Relaxed structures: Fd-3m Ca2Ta2O7(100) on P4/mmm TlAlF4(001)

1 cell of Ca2Ta2O7(100) on 4 of TlAlF4(001), with [01-1] along [010]; the film is strained by −1.6% and −1.6% in the plane and +1.2% along its normal. The learned potential PET-MAD placed the film on the substrate, for up to three pairs of terminations. DFT then relaxed up to 6 Å on each side of the interface, with the rest of the substrate held and the rest of the film rigid, and the same atoms of each slab alone.

The interface (12 Al, 14 Ca, 48 F, 49 O, 14 Ta and 12 Tl atoms), relaxed in r2SCAN+rVV10:
149
Lattice="0 7.2459 0 -7.2459 0 0 0 0 51.2" pbc="T T F"
Tl -7.242 0.002 6.55
Tl -3.619 3.625 6.55
F -5.442 1.823 7.44
F -1.806 1.79 7.441
F -5.429 5.413 7.441
F -1.819 5.446 7.44
F -5.143 0 9.203
F -2.109 0 9.239
F -7.244 1.495 9.213
Al -5.433 1.812 9.204
Al -1.81 1.812 9.205
F -3.621 2.133 9.196
F -5.732 3.623 9.239
F -1.52 3.623 9.203
F -3.621 5.118 9.213
Al -5.433 5.435 9.205
Al -1.81 5.435 9.204
F -7.244 5.756 9.196
F -5.422 1.8 10.971
F -1.814 1.827 10.972
F -1.799 5.423 10.971
F -5.437 5.45 10.972
Tl -3.623 0 12.341
Tl 0 0 12.341
Tl -3.623 3.623 12.341
Tl 0 3.623 12.341
F -5.434 1.812 13.7
F -1.812 1.812 13.7
F -5.434 5.434 13.7
F -1.812 5.434 13.7
F -5.434 0 15.473
F -1.812 0 15.473
Al -5.434 1.812 15.473
F -3.623 1.812 15.473
Al -1.812 1.812 15.473
F 0 1.812 15.473
F -5.434 3.623 15.473
F -1.812 3.623 15.473
Al -5.434 5.434 15.473
F -3.623 5.434 15.473
Al -1.812 5.434 15.473
F 0 5.434 15.473
F -5.434 1.812 17.245
F -1.812 1.812 17.245
F -5.434 5.434 17.245
F -1.812 5.434 17.245
Tl -3.623 0 18.604
Tl 0 0 18.604
Tl -3.623 3.623 18.604
Tl 0 3.623 18.604
F -1.892 1.591 19.962
F -5.296 1.769 20.029
F -2.049 5.621 19.97
F -5.139 5.469 20.06
F -1.65 3.628 21.316
F -7.219 5.64 21.41
F -7.214 1.626 21.592
Al -1.762 1.821 21.703
F -5.597 3.639 21.725
Al -1.768 5.408 21.686
Al -5.416 1.816 21.79
Al -5.431 5.434 21.794
F -3.586 1.981 21.891
F -5.223 7.231 21.911
F -1.958 7.223 21.916
F -3.586 5.239 22.125
F -1.607 2.27 23.406
F -1.332 4.957 23.396
F -5.557 1.925 23.554
F -5.869 5.367 23.58
O -0.529 0.064 24.118
Tl -3.343 0.006 24.378
Tl -3.335 3.39 24.953
Ta -0.196 5.822 25.062
Ca -7.224 1.949 25.177
O -1.727 5.404 25.968
O -6.313 4.401 26.09
O -1.783 2.207 26.439
O -6.859 7.059 26.461
O -3.963 6.937 26.704
O -5.518 2.093 27.065
Ta -5.387 0.216 27.685
Ca -1.887 0.274 27.713
Ta -5.685 3.886 27.808
Ca -1.949 3.941 27.883
O -5.585 5.679 28.559
O -4.103 3.518 28.907
O -7.095 3.542 28.954
O -6.939 0.727 29.09
O -1.928 5.777 29.113
O -4.17 0.699 29.166
O -1.942 2.143 29.66
Ta -3.751 2.143 30.365
Ta -0.123 2.053 30.366
Ca -3.752 5.806 30.393
Ca -0.119 5.783 30.392
O -5.565 2.151 31.105
O -3.346 0.748 31.689
O -0.539 0.748 31.689
O -3.346 3.555 31.689
O -0.538 3.555 31.689
O -5.566 5.775 31.69
O -1.943 5.774 32.275
Ca -5.565 0.34 33.007
Ta -1.942 0.34 33.006
Ca -5.565 3.963 33.007
Ta -1.942 3.962 33.006
O -1.942 2.151 33.739
O -5.566 2.151 34.325
O -3.346 4.37 34.324
O -0.539 4.37 34.324
O -3.346 7.178 34.323
O -0.539 7.178 34.323
O -5.565 5.774 34.909
Ca -3.754 2.151 35.641
Ca -0.132 2.151 35.641
Ta -3.753 5.774 35.641
Ta -0.131 5.774 35.64
O -1.942 5.774 36.373
O -1.943 2.152 36.959
O -6.969 4.371 36.958
O -4.162 4.37 36.958
O -6.969 7.178 36.958
O -4.162 7.178 36.958
O -5.566 2.151 37.543
Ta -5.555 0.34 38.25
Ca -1.947 0.318 38.251
Ta -5.457 3.973 38.298
Ca -1.942 3.961 38.296
O -5.58 5.788 38.971
O -4.097 0.676 39.522
O -4.114 3.474 39.482
O -1.908 5.779 39.576
O -6.96 3.688 39.705
O -6.895 0.729 39.757
O -1.816 2.145 40.152
Ta -0.003 2.275 40.846
Ta -3.628 1.904 40.934
Ca -0.073 5.865 40.893
Ca -3.684 5.836 40.99
O -5.485 2.111 41.6
O -3.303 3.619 41.964
O -3.118 0.66 42.092
O -5.571 5.353 42.079
O -0.516 2.752 42.691
O -1.488 5.582 42.796
Ca -5.249 3.763 43.336
Ta -1.999 3.926 43.253
O -3.148 3.871 44.646

The strained slab of Fd-3m Ca2Ta2O7(100) alone (14 Ca, 49 O and 14 Ta atoms), relaxed in r2SCAN+rVV10:
77
Lattice="0 7.2459 0 -7.2459 0 0 0 0 34.56" pbc="T T F"
O -0.072 6.979 6.946
Ca -7.195 1.816 8.257
Ta -0.132 5.829 8.338
O -1.78 5.336 8.838
O -6.193 4.367 8.916
O -1.524 2.157 9.524
O -4.086 6.976 9.498
O -7.051 7.126 9.632
O -5.55 2.072 10.001
Ca -2.021 0.276 10.619
Ta -5.336 0.211 10.663
Ta -5.695 3.84 10.748
Ca -2.043 3.897 10.715
O -5.567 5.65 11.455
O -4.156 3.474 11.847
O -7.104 3.545 11.89
O -1.959 5.737 12.025
O -6.903 0.705 12.115
O -4.114 0.68 12.083
O -1.969 2.159 12.626
Ta -0.152 2.048 13.303
Ta -3.768 2.143 13.35
Ca -0.139 5.778 13.309
Ca -3.744 5.785 13.354
O -5.578 2.152 14.058
O -3.359 0.749 14.642
O -0.551 0.748 14.642
O -3.359 3.555 14.642
O -0.551 3.555 14.642
O -5.579 5.775 14.643
O -1.955 5.775 15.228
Ca -5.578 0.341 15.96
Ta -1.955 0.341 15.959
Ca -5.578 3.963 15.96
Ta -1.955 3.963 15.959
O -1.955 2.152 16.692
O -5.579 2.152 17.278
O -3.359 4.371 17.277
O -0.552 4.371 17.276
O -3.359 7.179 17.276
O -0.552 7.179 17.276
O -5.578 5.775 17.862
Ca -3.767 2.152 18.594
Ca -0.144 2.152 18.594
Ta -3.766 5.775 18.594
Ta -0.144 5.775 18.593
O -1.955 5.775 19.326
O -1.955 2.152 19.912
O -6.982 4.371 19.911
O -4.174 4.371 19.911
O -6.982 7.178 19.911
O -4.174 7.178 19.911
O -5.578 2.152 20.497
Ta -5.568 0.341 21.203
Ca -1.96 0.319 21.204
Ca -1.955 3.961 21.249
Ta -5.47 3.974 21.251
O -5.593 5.789 21.924
O -4.127 3.475 22.435
O -4.11 0.677 22.475
O -1.921 5.78 22.529
O -6.908 0.73 22.709
O -6.973 3.689 22.658
O -1.829 2.146 23.105
Ta -0.016 2.276 23.799
Ca -0.086 5.866 23.846
Ta -3.641 1.905 23.887
Ca -3.697 5.837 23.943
O -5.498 2.111 24.553
O -3.316 3.62 24.917
O -3.131 0.661 25.044
O -5.583 5.354 25.032
O -0.529 2.752 25.644
O -1.501 5.583 25.749
Ta -2.012 3.927 26.206
Ca -5.262 3.764 26.289
O -3.161 3.872 27.599
